Relaxed structures from a DFT study of CH2CHCH2O adsorbed on Rh(111) precovered with 5.7 CO per nm²

They can include metastable forms and reference structures, such as a clean host or a free molecule. Learned potentials proposed many of the starting structures, and made any amorphous part.

A slab (C9O9Rh100), relaxed in rev-vdW-DF2 with the first 50 atoms held:
118
Lattice="13.4753 0 0 -6.7377 11.67 0 0 0 25" pbc="T T F"
Rh 0 1.556 6
Rh 2.695 1.556 6
Rh 5.39 1.556 6
Rh 8.085 1.556 6
Rh 10.78 1.556 6
Rh -1.347 3.89 6
Rh 1.348 3.89 6
Rh 4.043 3.89 6
Rh 6.738 3.89 6
Rh 9.433 3.89 6
Rh -2.695 6.224 6
Rh 0 6.224 6
Rh 2.695 6.224 6
Rh 5.39 6.224 6
Rh 8.085 6.224 6
Rh -4.043 8.558 6
Rh -1.347 8.558 6
Rh 1.348 8.558 6
Rh 4.043 8.558 6
Rh 6.738 8.558 6
Rh -5.39 10.892 6
Rh -2.695 10.892 6
Rh 0 10.892 6
Rh 2.695 10.892 6
Rh 5.39 10.892 6
Rh 1.348 0.778 8.2
Rh 4.043 0.778 8.2
Rh 6.738 0.778 8.2
Rh 9.433 0.778 8.2
Rh 12.128 0.778 8.2
Rh 0 3.112 8.2
Rh 2.695 3.112 8.2
Rh 5.39 3.112 8.2
Rh 8.085 3.112 8.2
Rh 10.78 3.112 8.2
Rh -1.347 5.446 8.2
Rh 1.348 5.446 8.2
Rh 4.043 5.446 8.2
Rh 6.738 5.446 8.2
Rh 9.433 5.446 8.2
Rh -2.695 7.78 8.2
Rh 0 7.78 8.2
Rh 2.695 7.78 8.2
Rh 5.39 7.78 8.2
Rh 8.085 7.78 8.2
Rh -4.043 10.114 8.2
Rh -1.347 10.114 8.2
Rh 1.348 10.114 8.2
Rh 4.043 10.114 8.2
Rh 6.738 10.114 8.2
Rh 5.389 4.666 10.35
Rh -1.351 7.002 10.348
Rh 10.781 0.003 10.368
Rh 13.472 0.002 10.368
Rh 1.341 2.334 10.363
Rh 4.038 2.336 10.358
Rh 6.74 2.332 10.366
Rh 9.432 2.336 10.351
Rh 12.123 2.332 10.357
Rh -2.696 4.668 10.364
Rh -0.004 4.671 10.353
Rh 2.691 4.669 10.353
Rh 8.084 4.668 10.352
Rh -4.043 7.006 10.352
Rh 1.342 7.004 10.365
Rh 4.041 7.014 10.354
Rh 6.742 7.006 10.366
Rh -5.39 9.339 10.365
Rh -2.694 9.335 10.366
Rh 0.003 9.338 10.364
Rh 2.697 9.337 10.368
Rh 5.382 9.334 10.352
Rh -4.061 11.66 10.386
Rh -1.35 11.667 10.355
Rh 1.347 11.667 10.366
Rh 4.041 3.927 12.511
Rh 4.061 8.543 12.502
Rh 5.36 1.544 12.588
Rh -0.013 1.576 12.584
Rh 2.724 1.556 12.591
Rh 8.088 1.583 12.594
Rh 10.769 1.555 12.586
Rh -1.343 3.887 12.59
Rh 1.344 3.907 12.586
Rh 6.727 3.901 12.587
Rh 9.419 3.889 12.585
Rh -2.701 6.233 12.584
Rh 0.001 6.233 12.583
Rh 2.713 6.215 12.593
Rh 5.362 6.207 12.592
Rh 8.086 6.218 12.594
Rh -4.045 8.548 12.582
Rh -1.361 8.539 12.59
Rh 6.724 8.571 12.592
Rh -2.685 10.926 12.587
Rh 0.01 10.889 12.572
Rh 5.384 10.879 12.592
Rh 1.35 8.568 12.671
Rh -5.416 10.881 12.683
Rh 2.685 10.887 12.671
C 10.793 0.019 14.014
C 6.737 2.345 13.964
C 1.339 2.385 13.958
C -2.692 4.672 13.962
C 1.348 6.983 14.012
C 6.733 6.995 13.962
C -2.667 9.308 13.961
C 1.325 10.131 14.082
C -5.649 10.757 14.518
O 6.713 2.336 15.148
O 1.353 2.351 15.142
O 10.776 4.671 15.146
O 6.729 7.004 15.146
O -2.693 9.348 15.144
O 10.903 0.075 15.19
O 1.349 6.858 15.187
O 1.201 10.2 15.251
O -5.776 10.687 15.658

A slab (C9O9Rh100), relaxed in rev-vdW-DF2 with the first 50 atoms held:
118
Lattice="13.4753 0 0 -6.7377 11.67 0 0 0 25" pbc="T T F"
Rh 0 1.556 6
Rh 2.695 1.556 6
Rh 5.39 1.556 6
Rh 8.085 1.556 6
Rh 10.78 1.556 6
Rh -1.347 3.89 6
Rh 1.348 3.89 6
Rh 4.043 3.89 6
Rh 6.738 3.89 6
Rh 9.433 3.89 6
Rh -2.695 6.224 6
Rh 0 6.224 6
Rh 2.695 6.224 6
Rh 5.39 6.224 6
Rh 8.085 6.224 6
Rh -4.043 8.558 6
Rh -1.347 8.558 6
Rh 1.348 8.558 6
Rh 4.043 8.558 6
Rh 6.738 8.558 6
Rh -5.39 10.892 6
Rh -2.695 10.892 6
Rh 0 10.892 6
Rh 2.695 10.892 6
Rh 5.39 10.892 6
Rh 1.348 0.778 8.2
Rh 4.043 0.778 8.2
Rh 6.738 0.778 8.2
Rh 9.433 0.778 8.2
Rh 12.128 0.778 8.2
Rh 0 3.112 8.2
Rh 2.695 3.112 8.2
Rh 5.39 3.112 8.2
Rh 8.085 3.112 8.2
Rh 10.78 3.112 8.2
Rh -1.347 5.446 8.2
Rh 1.348 5.446 8.2
Rh 4.043 5.446 8.2
Rh 6.738 5.446 8.2
Rh 9.433 5.446 8.2
Rh -2.695 7.78 8.2
Rh 0 7.78 8.2
Rh 2.695 7.78 8.2
Rh 5.39 7.78 8.2
Rh 8.085 7.78 8.2
Rh -4.043 10.114 8.2
Rh -1.347 10.114 8.2
Rh 1.348 10.114 8.2
Rh 4.043 10.114 8.2
Rh 6.738 10.114 8.2
Rh 2.691 0.004 10.351
Rh 5.391 0.001 10.376
Rh -1.34 2.329 10.369
Rh 1.338 2.342 10.4
Rh 4.045 2.331 10.371
Rh 6.728 2.33 10.369
Rh 9.435 2.333 10.355
Rh -2.688 4.67 10.364
Rh 0.009 4.667 10.365
Rh 2.692 4.667 10.366
Rh 5.383 4.67 10.362
Rh 8.085 4.676 10.356
Rh -4.04 7.004 10.394
Rh -1.353 6.998 10.37
Rh 1.351 7.008 10.367
Rh 4.051 7.001 10.371
Rh 6.728 7 10.373
Rh -5.391 9.338 10.365
Rh -2.699 9.33 10.377
Rh 0.004 9.331 10.377
Rh 2.692 9.346 10.403
Rh 5.388 9.337 10.368
Rh -6.737 11.668 10.366
Rh 1.347 11.664 10.361
Rh 4.038 11.662 10.362
Rh 2.702 1.547 12.522
Rh 8.088 1.583 12.514
Rh 10.767 1.576 12.518
Rh -1.364 3.886 12.514
Rh 4.04 3.884 12.514
Rh 6.756 3.888 12.516
Rh 9.422 3.881 12.522
Rh -0.006 6.223 12.515
Rh 2.698 6.226 12.517
Rh 8.078 6.208 12.524
Rh -1.35 8.573 12.523
Rh -5.363 10.914 12.511
Rh -2.696 10.9 12.523
Rh -0.02 10.893 12.52
Rh 4.031 8.545 12.584
Rh 6.748 8.548 12.592
Rh 5.387 10.911 12.588
Rh -0.008 1.547 12.7
Rh 5.391 1.557 12.707
Rh 1.354 3.905 12.707
Rh -2.69 6.206 12.703
Rh 5.392 6.188 12.706
Rh 1.329 8.546 12.706
Rh -4.05 8.578 12.7
Rh 2.668 10.928 12.704
C 5.411 9.361 13.944
C -0.175 1.33 14.521
C 5.399 1.592 14.543
C 1.467 4.162 14.525
C -2.512 5.995 14.522
C 5.351 6.023 14.538
C 1.259 8.312 14.53
C -4.232 8.74 14.524
C 2.647 11.255 14.518
O 5.392 9.347 15.134
O -0.262 1.212 15.666
O 5.405 1.614 15.697
O 1.538 4.311 15.668
O -2.404 5.87 15.664
O 5.323 5.92 15.686
O 1.222 8.17 15.675
O -4.337 8.832 15.67
O 2.633 11.435 15.657

A slab (C9O9Rh100), relaxed in rev-vdW-DF2 with the first 50 atoms held:
118
Lattice="13.4753 0 0 -6.7377 11.67 0 0 0 25" pbc="T T F"
Rh 0 1.556 6
Rh 2.695 1.556 6
Rh 5.39 1.556 6
Rh 8.085 1.556 6
Rh 10.78 1.556 6
Rh -1.347 3.89 6
Rh 1.348 3.89 6
Rh 4.043 3.89 6
Rh 6.738 3.89 6
Rh 9.433 3.89 6
Rh -2.695 6.224 6
Rh 0 6.224 6
Rh 2.695 6.224 6
Rh 5.39 6.224 6
Rh 8.085 6.224 6
Rh -4.043 8.558 6
Rh -1.347 8.558 6
Rh 1.348 8.558 6
Rh 4.043 8.558 6
Rh 6.738 8.558 6
Rh -5.39 10.892 6
Rh -2.695 10.892 6
Rh 0 10.892 6
Rh 2.695 10.892 6
Rh 5.39 10.892 6
Rh 1.348 0.778 8.2
Rh 4.043 0.778 8.2
Rh 6.738 0.778 8.2
Rh 9.433 0.778 8.2
Rh 12.128 0.778 8.2
Rh 0 3.112 8.2
Rh 2.695 3.112 8.2
Rh 5.39 3.112 8.2
Rh 8.085 3.112 8.2
Rh 10.78 3.112 8.2
Rh -1.347 5.446 8.2
Rh 1.348 5.446 8.2
Rh 4.043 5.446 8.2
Rh 6.738 5.446 8.2
Rh 9.433 5.446 8.2
Rh -2.695 7.78 8.2
Rh 0 7.78 8.2
Rh 2.695 7.78 8.2
Rh 5.39 7.78 8.2
Rh 8.085 7.78 8.2
Rh -4.043 10.114 8.2
Rh -1.347 10.114 8.2
Rh 1.348 10.114 8.2
Rh 4.043 10.114 8.2
Rh 6.738 10.114 8.2
Rh -1.349 2.336 10.35
Rh -0.002 4.668 10.35
Rh 5.39 0 10.356
Rh 8.085 0.002 10.354
Rh 10.783 0.004 10.364
Rh 1.344 2.336 10.366
Rh 4.04 2.34 10.353
Rh 6.74 2.34 10.366
Rh 9.433 2.337 10.355
Rh -2.696 4.669 10.363
Rh 2.695 4.67 10.367
Rh 5.386 4.674 10.368
Rh 8.083 4.672 10.352
Rh -1.349 7 10.355
Rh 1.345 6.997 10.364
Rh 4.045 7.008 10.366
Rh 6.74 7 10.369
Rh 9.429 7.001 10.352
Rh -2.7 9.331 10.366
Rh -0.002 9.335 10.354
Rh 2.704 9.33 10.355
Rh 5.386 9.331 10.366
Rh 8.077 9.336 10.368
Rh -4.049 11.668 10.353
Rh 6.736 11.668 10.367
Rh 4.013 8.574 12.501
Rh 0.02 10.88 12.507
Rh 2.719 1.541 12.582
Rh 5.358 1.541 12.586
Rh 8.089 1.548 12.593
Rh -0.013 1.578 12.588
Rh 10.777 1.553 12.582
Rh -1.345 3.888 12.593
Rh 1.322 3.889 12.588
Rh 4.039 3.908 12.576
Rh 6.754 3.884 12.587
Rh 9.419 3.889 12.583
Rh -2.701 6.236 12.583
Rh 0.001 6.228 12.581
Rh 8.074 6.23 12.582
Rh -4.029 8.546 12.586
Rh -1.339 8.559 12.593
Rh 1.342 8.587 12.594
Rh -5.408 10.885 12.576
Rh -2.698 10.926 12.586
Rh 2.667 10.881 12.594
Rh 2.699 6.225 12.673
Rh 5.375 6.232 12.673
Rh 6.723 8.566 12.673
Rh 5.39 10.887 12.673
C 10.755 0.008 14.011
C 1.34 2.337 13.963
C 6.747 2.332 13.963
C 10.776 4.67 13.96
C 1.326 7.018 14.011
C -2.69 9.327 13.963
C 4.039 5.396 14.084
C 6.759 6.989 14.06
C 6.778 10.141 14.084
O 1.364 2.323 15.146
O 6.719 2.324 15.146
O 10.768 4.674 15.144
O -2.697 9.354 15.146
O 10.646 0.072 15.186
O 6.873 6.923 15.231
O 1.217 7.079 15.186
O 4.038 5.269 15.254
O 6.887 10.205 15.255

A slab (C9O9Rh100), relaxed in rev-vdW-DF2 with the first 50 atoms held:
118
Lattice="13.4753 0 0 -6.7377 11.67 0 0 0 25" pbc="T T F"
Rh 0 1.556 6
Rh 2.695 1.556 6
Rh 5.39 1.556 6
Rh 8.085 1.556 6
Rh 10.78 1.556 6
Rh -1.347 3.89 6
Rh 1.348 3.89 6
Rh 4.043 3.89 6
Rh 6.738 3.89 6
Rh 9.433 3.89 6
Rh -2.695 6.224 6
Rh 0 6.224 6
Rh 2.695 6.224 6
Rh 5.39 6.224 6
Rh 8.085 6.224 6
Rh -4.043 8.558 6
Rh -1.347 8.558 6
Rh 1.348 8.558 6
Rh 4.043 8.558 6
Rh 6.738 8.558 6
Rh -5.39 10.892 6
Rh -2.695 10.892 6
Rh 0 10.892 6
Rh 2.695 10.892 6
Rh 5.39 10.892 6
Rh 1.348 0.778 8.2
Rh 4.043 0.778 8.2
Rh 6.738 0.778 8.2
Rh 9.433 0.778 8.2
Rh 12.128 0.778 8.2
Rh 0 3.112 8.2
Rh 2.695 3.112 8.2
Rh 5.39 3.112 8.2
Rh 8.085 3.112 8.2
Rh 10.78 3.112 8.2
Rh -1.347 5.446 8.2
Rh 1.348 5.446 8.2
Rh 4.043 5.446 8.2
Rh 6.738 5.446 8.2
Rh 9.433 5.446 8.2
Rh -2.695 7.78 8.2
Rh 0 7.78 8.2
Rh 2.695 7.78 8.2
Rh 5.39 7.78 8.2
Rh 8.085 7.78 8.2
Rh -4.043 10.114 8.2
Rh -1.347 10.114 8.2
Rh 1.348 10.114 8.2
Rh 4.043 10.114 8.2
Rh 6.738 10.114 8.2
Rh 5.388 0.007 10.362
Rh 8.086 0.004 10.355
Rh 10.782 -0.001 10.359
Rh -1.348 2.346 10.351
Rh 1.35 2.333 10.37
Rh 4.048 2.342 10.37
Rh 6.732 2.349 10.402
Rh 9.43 2.335 10.37
Rh -2.697 4.67 10.363
Rh -0.005 4.671 10.354
Rh 2.703 4.67 10.371
Rh 5.391 4.668 10.363
Rh 8.078 4.665 10.363
Rh -4.038 6.994 10.365
Rh -1.358 7.007 10.403
Rh 1.347 6.992 10.368
Rh 4.04 7.002 10.374
Rh 6.736 7.005 10.366
Rh -2.69 9.329 10.37
Rh -0.006 9.333 10.366
Rh 2.699 9.335 10.354
Rh 5.399 9.338 10.399
Rh 8.079 9.33 10.374
Rh -4.051 11.662 10.356
Rh 6.733 11.667 10.369
Rh -1.339 3.906 12.507
Rh 4.043 3.903 12.509
Rh 0.006 6.216 12.524
Rh 5.379 6.235 12.517
Rh 8.087 6.226 12.515
Rh -4.044 8.575 12.519
Rh 1.355 8.571 12.518
Rh 4.023 8.56 12.522
Rh -5.378 10.877 12.516
Rh -2.72 10.895 12.52
Rh 0.02 10.899 12.517
Rh 2.676 10.861 12.514
Rh 2.696 1.538 12.596
Rh 8.076 1.529 12.591
Rh -0.021 1.558 12.594
Rh 10.795 1.555 12.587
Rh 1.334 3.91 12.597
Rh 9.431 3.9 12.586
Rh 5.375 1.539 12.7
Rh 6.716 3.918 12.704
Rh -2.7 6.217 12.704
Rh 2.691 6.228 12.708
Rh 6.745 8.544 12.71
Rh -1.337 8.579 12.705
Rh 5.38 10.904 12.696
C 9.451 2.325 13.95
C 1.354 2.337 13.957
C 5.268 1.336 14.529
C 6.704 4.267 14.515
C -2.904 6 14.523
C 2.689 6.205 14.547
C 6.848 8.316 14.531
C -1.224 8.81 14.527
C 5.266 11.183 14.518
O 1.348 2.336 15.145
O 9.428 2.328 15.138
O 5.215 1.219 15.675
O 6.698 4.465 15.651
O -3.015 5.883 15.665
O 2.693 6.188 15.7
O 6.904 8.177 15.676
O -1.158 8.939 15.672
O 5.203 11.325 15.66

A slab (C12H5O10Rh100), relaxed in rev-vdW-DF2 with the first 50 atoms held:
127
Lattice="13.4753 0 0 -6.7377 11.67 0 0 0 22.5" pbc="T T F"
Rh 0 1.556 6
Rh 2.695 1.556 6
Rh 5.39 1.556 6
Rh 8.085 1.556 6
Rh 10.78 1.556 6
Rh -1.347 3.89 6
Rh 1.348 3.89 6
Rh 4.043 3.89 6
Rh 6.738 3.89 6
Rh 9.433 3.89 6
Rh -2.695 6.224 6
Rh 0 6.224 6
Rh 2.695 6.224 6
Rh 5.39 6.224 6
Rh 8.085 6.224 6
Rh -4.043 8.558 6
Rh -1.347 8.558 6
Rh 1.348 8.558 6
Rh 4.043 8.558 6
Rh 6.738 8.558 6
Rh -5.39 10.892 6
Rh -2.695 10.892 6
Rh 0 10.892 6
Rh 2.695 10.892 6
Rh 5.39 10.892 6
Rh 1.348 0.778 8.2
Rh 4.043 0.778 8.2
Rh 6.738 0.778 8.2
Rh 9.433 0.778 8.2
Rh 12.128 0.778 8.2
Rh 0 3.112 8.2
Rh 2.695 3.112 8.2
Rh 5.39 3.112 8.2
Rh 8.085 3.112 8.2
Rh 10.78 3.112 8.2
Rh -1.347 5.446 8.2
Rh 1.348 5.446 8.2
Rh 4.043 5.446 8.2
Rh 6.738 5.446 8.2
Rh 9.433 5.446 8.2
Rh -2.695 7.78 8.2
Rh 0 7.78 8.2
Rh 2.695 7.78 8.2
Rh 5.39 7.78 8.2
Rh 8.085 7.78 8.2
Rh -4.043 10.114 8.2
Rh -1.347 10.114 8.2
Rh 1.348 10.114 8.2
Rh 4.043 10.114 8.2
Rh 6.738 10.114 8.2
Rh 0 0.004 10.346
Rh 2.698 0.002 10.35
Rh -0.006 4.665 10.348
Rh -4.042 7.003 10.347
Rh 6.739 6.997 10.348
Rh 5.386 0.001 10.363
Rh 8.088 0.008 10.363
Rh 10.784 0.001 10.366
Rh 1.348 2.338 10.368
Rh 4.048 2.345 10.364
Rh 6.742 2.335 10.365
Rh 9.425 2.33 10.363
Rh 12.12 2.337 10.366
Rh 2.687 4.674 10.372
Rh 5.396 4.686 10.398
Rh 8.087 4.673 10.364
Rh 10.776 4.666 10.37
Rh -1.347 7.004 10.364
Rh 1.352 6.995 10.374
Rh 4.027 6.993 10.361
Rh -2.692 9.342 10.35
Rh 0.008 9.339 10.367
Rh 2.71 9.333 10.398
Rh 5.384 9.342 10.351
Rh 8.075 9.332 10.375
Rh 8.082 1.563 12.496
Rh 5.369 6.26 12.537
Rh 4.052 8.529 12.54
Rh 0.004 1.539 12.585
Rh 2.687 1.541 12.592
Rh -1.372 3.883 12.576
Rh 1.329 3.905 12.575
Rh 4.057 3.902 12.56
Rh 0 6.212 12.565
Rh 8.1 6.214 12.567
Rh -2.712 6.253 12.592
Rh -4.032 8.561 12.591
Rh -1.371 8.564 12.592
Rh 1.35 8.581 12.565
Rh 6.748 8.57 12.59
Rh -5.39 10.907 12.581
Rh -2.684 10.905 12.575
Rh 5.385 10.917 12.571
Rh 5.391 1.573 12.681
Rh 10.764 1.566 12.682
Rh 6.731 3.89 12.671
Rh 9.429 3.885 12.685
Rh 0.004 10.901 12.681
Rh 2.685 10.897 12.67
Rh 2.644 6.204 12.75
C 1.341 2.3 13.953
C -1.34 7.005 13.955
C -5.348 9.366 13.963
C 5.356 3.143 14.073
C 10.846 3.149 14.086
C 8.082 4.711 14.056
O 5.06 7.582 14.118
C 1.337 10.094 14.074
C 4.075 11.648 14.055
C -1.367 11.668 14.064
C 2.346 5.486 14.84
C 2.857 6.798 14.862
H 1.283 5.321 15.038
H 2.154 7.617 15.046
O 1.344 2.345 15.14
H 2.999 4.646 15.093
O -1.292 6.986 15.141
O -5.383 9.353 15.147
O 5.22 3.236 15.244
O 8.063 4.861 15.228
C 4.289 7.09 15.244
O 1.35 9.942 15.247
O -1.494 11.598 15.235
O 4.193 11.563 15.227
O 10.949 3.209 15.259
H 4.802 6.19 15.621
H 4.325 7.878 16.015

A slab (C12H5O10Rh100), relaxed in rev-vdW-DF2 with the first 50 atoms held:
127
Lattice="13.4753 0 0 -6.7377 11.67 0 0 0 22.5" pbc="T T F"
Rh 0 1.556 6
Rh 2.695 1.556 6
Rh 5.39 1.556 6
Rh 8.085 1.556 6
Rh 10.78 1.556 6
Rh -1.347 3.89 6
Rh 1.348 3.89 6
Rh 4.043 3.89 6
Rh 6.738 3.89 6
Rh 9.433 3.89 6
Rh -2.695 6.224 6
Rh 0 6.224 6
Rh 2.695 6.224 6
Rh 5.39 6.224 6
Rh 8.085 6.224 6
Rh -4.043 8.558 6
Rh -1.347 8.558 6
Rh 1.348 8.558 6
Rh 4.043 8.558 6
Rh 6.738 8.558 6
Rh -5.39 10.892 6
Rh -2.695 10.892 6
Rh 0 10.892 6
Rh 2.695 10.892 6
Rh 5.39 10.892 6
Rh 1.348 0.778 8.2
Rh 4.043 0.778 8.2
Rh 6.738 0.778 8.2
Rh 9.433 0.778 8.2
Rh 12.128 0.778 8.2
Rh 0 3.112 8.2
Rh 2.695 3.112 8.2
Rh 5.39 3.112 8.2
Rh 8.085 3.112 8.2
Rh 10.78 3.112 8.2
Rh -1.347 5.446 8.2
Rh 1.348 5.446 8.2
Rh 4.043 5.446 8.2
Rh 6.738 5.446 8.2
Rh 9.433 5.446 8.2
Rh -2.695 7.78 8.2
Rh 0 7.78 8.2
Rh 2.695 7.78 8.2
Rh 5.39 7.78 8.2
Rh 8.085 7.78 8.2
Rh -4.043 10.114 8.2
Rh -1.347 10.114 8.2
Rh 1.348 10.114 8.2
Rh 4.043 10.114 8.2
Rh 6.738 10.114 8.2
Rh 0.005 0.004 10.345
Rh -0.008 4.664 10.346
Rh -4.043 7.007 10.347
Rh 6.741 6.998 10.348
Rh 0.013 9.33 10.349
Rh 5.384 9.342 10.346
Rh 5.393 0.006 10.359
Rh 8.087 0.006 10.369
Rh 10.78 0.004 10.365
Rh 1.35 2.335 10.369
Rh 4.046 2.35 10.359
Rh 6.735 2.336 10.365
Rh 9.429 2.33 10.371
Rh 12.123 2.339 10.365
Rh 2.685 4.676 10.369
Rh 5.395 4.693 10.399
Rh 8.088 4.671 10.361
Rh 10.776 4.666 10.372
Rh -1.352 7.005 10.365
Rh 1.355 6.999 10.375
Rh 4.029 6.996 10.36
Rh -2.695 9.349 10.374
Rh 2.71 9.336 10.395
Rh 8.075 9.332 10.376
Rh -4.036 11.665 10.366
Rh 5.363 6.269 12.538
Rh 4.027 8.547 12.541
Rh 1.352 8.561 12.501
Rh 0.012 1.546 12.584
Rh 8.061 1.543 12.583
Rh 2.698 1.552 12.596
Rh 5.368 1.591 12.59
Rh -1.369 3.891 12.575
Rh 1.33 3.908 12.574
Rh 4.053 3.921 12.568
Rh -0.003 6.212 12.569
Rh 8.101 6.212 12.57
Rh -2.71 6.261 12.593
Rh -4.041 8.55 12.588
Rh -1.338 8.584 12.598
Rh 6.743 8.567 12.59
Rh -5.401 10.905 12.581
Rh -0.01 10.871 12.576
Rh 5.392 10.917 12.567
Rh 10.79 1.576 12.677
Rh 6.732 3.897 12.657
Rh 9.43 3.885 12.679
Rh -2.671 10.915 12.671
Rh 2.698 10.883 12.689
Rh 2.641 6.207 12.761
C 7.967 0.009 13.997
C 1.344 2.303 13.954
C 5.367 3.104 14.028
C -1.34 7.001 13.955
C -5.377 9.349 13.957
C 4.193 11.652 14.049
C 10.823 3.136 14.083
C 8.074 4.706 14.053
O 5.053 7.606 14.113
C -2.51 11.055 14.512
C 2.33 5.527 14.85
C 2.847 6.837 14.855
H 1.266 5.365 15.045
H 2.147 7.667 15.012
O 1.351 2.348 15.141
H 2.982 4.691 15.117
O -1.297 6.997 15.143
O -5.391 9.349 15.143
O 7.89 0.063 15.178
O 5.244 3.093 15.206
O 8.052 4.845 15.226
C 4.28 7.125 15.239
O 4.262 11.569 15.226
O 10.934 3.204 15.255
H 4.785 6.223 15.623
O -2.416 11.138 15.655
H 4.318 7.915 16.008

A slab (C12H5O10Rh100), relaxed in rev-vdW-DF2 with the first 50 atoms held:
127
Lattice="13.4753 0 0 -6.7377 11.67 0 0 0 22.5" pbc="T T F"
Rh 0 1.556 6
Rh 2.695 1.556 6
Rh 5.39 1.556 6
Rh 8.085 1.556 6
Rh 10.78 1.556 6
Rh -1.347 3.89 6
Rh 1.348 3.89 6
Rh 4.043 3.89 6
Rh 6.738 3.89 6
Rh 9.433 3.89 6
Rh -2.695 6.224 6
Rh 0 6.224 6
Rh 2.695 6.224 6
Rh 5.39 6.224 6
Rh 8.085 6.224 6
Rh -4.043 8.558 6
Rh -1.347 8.558 6
Rh 1.348 8.558 6
Rh 4.043 8.558 6
Rh 6.738 8.558 6
Rh -5.39 10.892 6
Rh -2.695 10.892 6
Rh 0 10.892 6
Rh 2.695 10.892 6
Rh 5.39 10.892 6
Rh 1.348 0.778 8.2
Rh 4.043 0.778 8.2
Rh 6.738 0.778 8.2
Rh 9.433 0.778 8.2
Rh 12.128 0.778 8.2
Rh 0 3.112 8.2
Rh 2.695 3.112 8.2
Rh 5.39 3.112 8.2
Rh 8.085 3.112 8.2
Rh 10.78 3.112 8.2
Rh -1.347 5.446 8.2
Rh 1.348 5.446 8.2
Rh 4.043 5.446 8.2
Rh 6.738 5.446 8.2
Rh 9.433 5.446 8.2
Rh -2.695 7.78 8.2
Rh 0 7.78 8.2
Rh 2.695 7.78 8.2
Rh 5.39 7.78 8.2
Rh 8.085 7.78 8.2
Rh -4.043 10.114 8.2
Rh -1.347 10.114 8.2
Rh 1.348 10.114 8.2
Rh 4.043 10.114 8.2
Rh 6.738 10.114 8.2
Rh -5.382 9.33 10.349
Rh 5.381 0.004 10.361
Rh 10.778 0.004 10.362
Rh 13.468 0.002 10.368
Rh 1.345 2.339 10.366
Rh 4.033 2.331 10.36
Rh 6.735 2.337 10.352
Rh 9.422 2.339 10.363
Rh 12.122 2.336 10.364
Rh -2.692 4.663 10.36
Rh -0.001 4.67 10.367
Rh 2.691 4.673 10.356
Rh 5.387 4.678 10.365
Rh 8.077 4.683 10.368
Rh -1.341 7.006 10.356
Rh 1.352 7.003 10.365
Rh 4.033 7.012 10.375
Rh 6.744 7.018 10.403
Rh 9.429 6.995 10.352
Rh -2.694 9.33 10.363
Rh -0.008 9.336 10.365
Rh 2.695 9.333 10.389
Rh 5.39 9.335 10.362
Rh -4.067 11.663 10.392
Rh 1.344 11.668 10.367
Rh -1.389 8.558 12.5
Rh 2.688 1.54 12.587
Rh 5.385 1.559 12.583
Rh 8.073 1.591 12.585
Rh -1.343 3.931 12.581
Rh 1.368 3.873 12.589
Rh 4.029 3.894 12.591
Rh 6.736 3.891 12.584
Rh 9.41 3.919 12.583
Rh -2.692 6.224 12.574
Rh 2.672 6.221 12.58
Rh 5.385 6.253 12.59
Rh 8.117 6.251 12.607
Rh -4.007 8.53 12.601
Rh 6.764 8.576 12.555
Rh -5.379 10.833 12.564
Rh -2.721 10.879 12.591
Rh 2.658 10.876 12.588
Rh 5.334 10.927 12.552
Rh -0.025 1.561 12.655
Rh 10.769 1.567 12.663
Rh -0.008 6.229 12.673
Rh 1.316 8.566 12.671
Rh 4.067 8.564 12.68
Rh -0.011 10.891 12.675
C 5.349 0.021 14.004
C 1.364 2.326 14.01
C 9.392 2.374 14.005
C 5.389 4.673 13.951
C -1.385 5.429 14.035
C 12.112 0.848 14.076
C 1.326 6.98 14.059
C 1.337 10.176 14.084
O 7.278 9.818 14.187
C 4.318 8.552 14.51
C 8.414 6.839 14.641
C -4.421 8.164 14.673
H 9.033 6.014 15.021
H 7.387 6.798 15.035
O 5.409 4.704 15.138
H -3.407 8.164 15.101
O 5.224 0.069 15.181
O 12.119 0.668 15.24
O 1.459 2.373 15.188
O 9.299 2.452 15.182
O -1.512 5.399 15.212
O 1.459 6.927 15.232
C -5.266 9.323 15.172
O 1.45 10.217 15.258
H -4.632 10.169 15.483
O 4.49 8.547 15.649
H 7.596 9.009 16.039
